Relaxed crystal structures

Lu2YN3 (Immm), relaxed in r2SCAN:
{"group": "Immm", "cell": {"a": 3.386, "b": 4.793, "c": 10.165}, "sites": [["Y", "2a", 0, 0, 0], ["Lu", "4i", 0, 0, 0.3328], ["N", "2d", 0.5, 0, 0.5], ["N", "4j", 0.5, 0, 0.1707]]}

Ca2PaN3 (C2/m), relaxed in r2SCAN:
{"group": "C2/m", "cell": {"a": 6.119, "b": 10.587, "c": 6.053, "beta": 109.81}, "sites": [["Pa", "4g", 0, 0.1671, 0], ["Ca", "2b", 0, 0.5, 0], ["Ca", "2c", 0, 0, 0.5], ["Ca", "4h", 0, 0.6641, 0.5], ["N", "4i", 0.2152, 0, 0.2241], ["N", "8j", 0.2536, 0.3197, 0.2184]]}

Sr2PaN3 (C2/m), relaxed in r2SCAN:
{"group": "C2/m", "cell": {"a": 6.322, "b": 10.934, "c": 6.387, "beta": 109.44}, "sites": [["Pa", "4g", 0, 0.167, 0], ["Sr", "2b", 0, 0.5, 0], ["Sr", "2c", 0, 0, 0.5], ["Sr", "4h", 0, 0.6647, 0.5], ["N", "4i", 0.1974, 0, 0.2083], ["N", "8j", 0.2559, 0.3136, 0.207]]}

Mg2PaN3 (C2/m), relaxed in r2SCAN:
{"group": "C2/m", "cell": {"a": 5.8, "b": 10.051, "c": 5.537, "beta": 110.03}, "sites": [["Pa", "4g", 0, 0.167, 0], ["Mg", "2b", 0, 0.5, 0], ["Mg", "2c", 0, 0, 0.5], ["Mg", "4h", 0, 0.6566, 0.5], ["N", "4i", 0.2434, 0, 0.2491], ["N", "8j", 0.2501, 0.3302, 0.2391]]}

Ca2PaN3 (C2/c), relaxed in r2SCAN:
{"group": "C2/c", "cell": {"a": 6.111, "b": 10.453, "c": 6.09, "beta": 110.4}, "sites": [["Pa", "4e", 0, 0.088, 0.25], ["Ca", "4e", 0, 0.418, 0.25], ["Ca", "4e", 0, 0.7486, 0.25], ["N", "4d", 0.25, 0.25, 0.5], ["N", "8f", 0.2894, 0.5706, 0.4909]]}

Yb2PaN3 (C2/m), relaxed in r2SCAN:
{"group": "C2/m", "cell": {"a": 6.018, "b": 10.419, "c": 5.943, "beta": 109.69}, "sites": [["Pa", "4g", 0, 0.167, 0], ["Yb", "2b", 0, 0.5, 0], ["Yb", "2c", 0, 0, 0.5], ["Yb", "4h", 0, 0.6639, 0.5], ["N", "4i", 0.2332, 0, 0.2352], ["N", "8j", 0.2506, 0.3272, 0.233]]}

LiTh2N3 (Immm), relaxed in r2SCAN:
{"group": "Immm", "cell": {"a": 3.826, "b": 3.408, "c": 13.35}, "sites": [["Li", "2a", 0, 0, 0], ["Th", "4i", 0, 0, 0.3562], ["N", "4i", 0, 0, 0.1772], ["N", "2b", 0.5, 0, 0]]}

Ca2PaN3 (C2/c), relaxed in r2SCAN:
{"group": "C2/c", "cell": {"a": 6.114, "b": 10.597, "c": 11.573, "beta": 100.21}, "sites": [["Ca", "8f", 0.246, 0.0819, -0.0001], ["Ca", "4d", 0.25, 0.25, 0.5], ["Ca", "4e", 0, 0.0841, 0.25], ["Pa", "4e", 0, 0.4173, 0.25], ["Pa", "4e", 0, 0.7502, 0.25], ["N", "8f", 0.1442, 0.2644, 0.1411], ["N", "8f", 0.1029, 0.5834, 0.1408], ["N", "8f", 0.1416, 0.9039, 0.1377]]}

Ca2PaN3 (Cmcm), relaxed in r2SCAN:
{"group": "Cmcm", "cell": {"a": 10.438, "b": 6.138, "c": 6.311}, "sites": [["Ca", "8g", 0.1797, 0.6723, 0.25], ["Pa", "4c", 0, 0.1318, 0.25], ["N", "4c", 0, 0.4627, 0.25], ["N", "8e", 0.1451, 0, 0]]}
